Relaxed surfaces of SbAs2P2In5 (C2)

Miller indices refer to the conventional cell with roughly a = 13.6 Å, b = 6.1 Å, c = 9.6 Å, beta = 135.0°. A slab's termination, or an adsorbate's site, needn't be the most stable one. Unless it was free, the lattice is the bulk crystal's, which may come from another functional.

A (30-2) slab (10 As, 25 In, 10 P and 5 Sb atoms), relaxed in r2SCAN+rVV10:
50
Lattice="6.0923 0 0 0 21.5116 0 0 0 23.112" pbc="T T F"
Sb 2.958 19.406 6.798
As 2.913 6.576 6.989
As 3.004 10.749 6.966
P 2.972 2.124 7.116
P 2.968 15.055 7.149
In 4.068 4.331 7.635
In 4.287 17.119 7.71
In 4.356 0.123 7.751
In 4.321 8.626 7.758
In 4.184 12.943 7.754
In 1.565 10.75 9.205
In 1.588 19.426 9.293
P 0.141 0.032 9.446
In 1.733 2.042 9.363
Sb 0.136 4.337 9.367
In 1.746 6.626 9.379
P 0.137 8.629 9.426
As 0.139 12.966 9.37
In 1.727 15.078 9.39
As 0.139 17.205 9.437
In 4.773 8.536 11.548
In 4.559 17.222 11.502
As 3.126 19.452 11.481
In 4.766 0.035 11.556
As 3.126 2.13 11.631
In 4.559 4.359 11.61
P 3.157 6.518 11.555
Sb 3.107 10.791 11.556
In 4.773 13.045 11.564
P 3.157 15.063 11.557
P 0.141 0.038 13.666
As 0.139 4.376 13.675
In 1.727 6.503 13.722
As 0.139 8.615 13.742
P 0.137 12.952 13.687
In 1.746 14.955 13.733
Sb 0.136 17.244 13.745
In 1.733 19.539 13.749
In 1.588 2.155 13.819
In 1.565 10.831 13.907
In 4.287 4.462 15.402
In 4.184 8.638 15.358
In 4.321 12.955 15.354
In 4.356 21.458 15.361
In 4.068 17.25 15.477
P 2.968 6.526 15.963
P 2.972 19.457 15.996
As 3.004 10.832 16.146
As 2.913 15.005 16.123
Sb 2.958 2.175 16.314

A (101) slab (10 As, 25 In, 10 P and 5 Sb atoms), relaxed in r2SCAN+rVV10:
50
Lattice="6.0923 0 0 0 21.4953 0 0 0 23.198" pbc="T T F"
Sb 3.142 15.014 6.886
As 3.172 19.347 7.042
P 3.142 2.257 7.085
P 3.061 6.456 7.109
As 3.106 10.691 7.093
In 1.988 0.093 7.649
In 1.739 17.287 7.724
In 1.884 4.322 7.777
In 1.85 8.54 7.842
In 1.729 12.789 7.796
In 4.501 6.519 9.231
Sb 5.953 -0.001 9.424
In 4.319 2.259 9.363
As 5.95 4.327 9.424
P 5.954 8.626 9.407
In 4.481 10.736 9.367
In 4.464 14.971 9.413
P 5.951 12.856 9.491
As 5.939 17.17 9.508
In 4.294 19.244 9.455
In 1.277 8.666 11.548
In 1.482 12.944 11.5
P 2.952 15.068 11.532
As 2.943 2.148 11.645
In 1.277 4.218 11.65
Sb 2.979 6.442 11.599
As 2.943 10.735 11.553
In 1.472 17.189 11.599
P 2.952 19.31 11.666
In 1.482 21.435 11.698
P 5.951 0.027 13.707
In 4.294 15.134 13.743
As 5.939 17.209 13.69
In 4.481 2.147 13.831
P 5.954 4.257 13.791
As 5.95 8.556 13.774
In 4.319 10.624 13.835
Sb 5.953 12.884 13.774
In 4.464 19.408 13.785
In 4.501 6.364 13.967
In 1.729 0.095 15.402
In 1.85 4.343 15.356
In 1.884 8.561 15.421
In 1.988 12.79 15.549
In 1.739 17.092 15.474
As 3.106 2.192 16.105
P 3.061 6.427 16.089
P 3.142 10.626 16.113
As 3.172 15.031 16.156
Sb 3.142 19.364 16.312

A (42-1) slab (10 As, 25 In, 10 P and 5 Sb atoms), relaxed in r2SCAN+rVV10 with the first 10 atoms held:
50
Lattice="7.459 0 0 2.5094 17.5629 0 0 0 23.1678" pbc="T T F"
In 7.356 2.632 11.471
In 4.999 16.824 11.523
P 4.949 3.475 11.599
P 2.538 7.035 11.596
As 7.519 10.524 11.56
In 7.644 13.15 11.622
Sb 4.997 14.038 11.596
As 9.928 17.561 11.62
In 4.899 6.04 11.697
In 2.537 9.602 11.65
Sb 9.812 17.389 6.884
As 4.716 3.349 7.042
As 4.964 13.948 7.011
P 2.265 6.94 7.132
P 7.411 10.515 7.14
In 4.477 5.869 7.631
In 7.088 2.491 7.69
In 2.114 9.373 7.796
In 4.809 16.43 7.805
In 7.21 12.923 7.853
In 3.705 13.198 9.233
In 6.257 9.814 9.313
In 3.791 2.604 9.426
As 1.3 3.515 9.412
In 1.409 6.159 9.426
Sb 6.224 7.031 9.434
In 8.732 16.648 9.42
P 3.812 0.026 9.477
As 3.732 10.566 9.457
P 8.762 14.068 9.488
Sb 1.279 3.529 13.738
As 6.245 7.063 13.746
P 3.771 10.544 13.708
P 8.77 14.043 13.748
As 6.285 17.548 13.726
In 3.91 2.609 13.805
In 1.326 6.318 13.767
In 6.215 9.723 13.765
In 8.755 16.611 13.834
In 3.701 13.117 13.939
In 4.708 5.81 15.437
In 2.323 9.393 15.427
In 7.125 13.056 15.402
In 4.574 16.459 15.382
In 7.03 2.262 15.506
P 4.848 3.368 16.068
As 2.432 6.897 16.121
P 9.785 17.381 16.054
As 4.823 13.987 16.188
Sb 7.327 10.42 16.298

A (22-3) slab (10 As, 25 In, 10 P and 5 Sb atoms), relaxed in r2SCAN+rVV10 with the first 10 atoms held:
50
Lattice="7.4432 0 0 2.43 17.5717 0 0 0 23.2687" pbc="T T F"
In 4.902 16.638 11.478
As 0.021 0.036 11.609
In 5.063 6.039 11.6
Sb 2.457 7.026 11.637
In 2.404 9.818 11.612
P 7.392 10.567 11.609
In 7.4 2.678 11.692
P 4.963 3.487 11.669
As 4.899 14.007 11.655
In 7.372 13.125 11.791
Sb 4.745 3.355 6.939
As 4.737 13.975 7.032
P 2.337 7.034 7.101
As 7.23 10.332 7.123
P 9.808 17.478 7.187
In 6.993 12.862 7.677
In 7.206 2.332 7.786
In 4.538 6.021 7.761
In 4.586 16.469 7.84
In 2.123 9.425 7.883
In 1.236 6.158 9.243
In 3.839 13.105 9.38
In 8.624 16.863 9.383
P 3.737 0.044 9.457
In 3.761 2.629 9.517
As 1.263 3.528 9.543
As 6.214 7.06 9.458
In 6.163 9.71 9.482
P 3.72 10.547 9.511
Sb 8.672 14.077 9.505
In 6.243 9.689 13.749
As 3.738 10.58 13.75
Sb 3.745 0.024 13.768
In 3.706 2.814 13.837
P 1.228 3.537 13.787
As 6.222 7.036 13.76
P 8.667 14.058 13.824
In 8.788 16.63 13.831
In 3.655 13.216 13.91
In 1.223 6.094 14.013
In 7.113 2.378 15.423
In 4.591 5.945 15.461
In 2.207 9.324 15.459
In 7.032 13.063 15.481
In 4.484 16.379 15.581
P 4.754 13.942 16.112
As 4.829 3.45 16.158
P 2.378 6.908 16.157
As 9.657 17.451 16.216
Sb 7.222 10.404 16.328

A (110) slab (12 As, 30 In, 12 P and 6 Sb atoms), relaxed in r2SCAN+rVV10 with the first 28 atoms held:
60
Lattice="7.459 0 0 -2.4616 14.6814 0 0 0 30.0603" pbc="T T F"
In 3.739 6.809 11.43
In 2.508 14.149 11.43
Sb 4.971 2.111 12.315
Sb 3.74 9.451 12.315
In 2.324 2.952 12.601
In 1.093 10.293 12.601
As 2.449 5.481 13.31
As 1.218 12.822 13.31
In -0.027 6.336 13.667
In -1.258 13.676 13.667
P 1.202 1.466 14.367
P -0.029 8.807 14.367
In 6.3 2.388 14.755
In 5.069 9.728 14.755
P 6.25 4.868 15.412
P 5.02 12.209 15.412
In 3.843 5.712 15.537
In 2.612 13.053 15.537
As 5.012 0.846 16.451
As 3.781 8.186 16.451
In 2.481 1.579 16.574
In 1.251 8.92 16.574
Sb 2.483 4.222 17.46
Sb 1.252 11.562 17.46
In -0.164 5.063 17.745
In -1.395 12.404 17.745
As 1.192 0.252 18.455
As -0.039 7.592 18.455
Sb 4.773 13.836 7.165
As 5.081 3.42 7.917
As 4.037 11.346 7.86
In 5.16 0.818 8.042
In 2.829 4.174 9.023
P 2.712 6.708 9.047
In 1.714 11.613 8.977
P 1.064 14.035 9.287
In 1.089 0.168 9.515
In 0.526 7.518 9.945
P 1.217 2.651 10.242
P 0.084 10.05 10.186
In 6.286 3.579 10.3
In 5.063 10.96 10.304
As 6.276 6.056 11.258
As 5.014 13.364 11.373
In 6.151 1.132 18.767
In 4.919 8.358 18.88
P 6.099 3.637 19.473
P 4.93 10.885 19.475
In 3.691 4.565 19.988
In 2.558 11.752 19.976
In 1.69 8.137 20.379
P 2.497 14.275 20.469
In 2.58 0.526 20.835
P 3.884 7.002 20.76
In -0.89 11.376 21.344
In 0.171 2.931 21.385
As 1.409 10.264 21.845
As 2.702 3.006 21.857
In 6.731 0.336 22.124
Sb -0.976 13.596 22.997
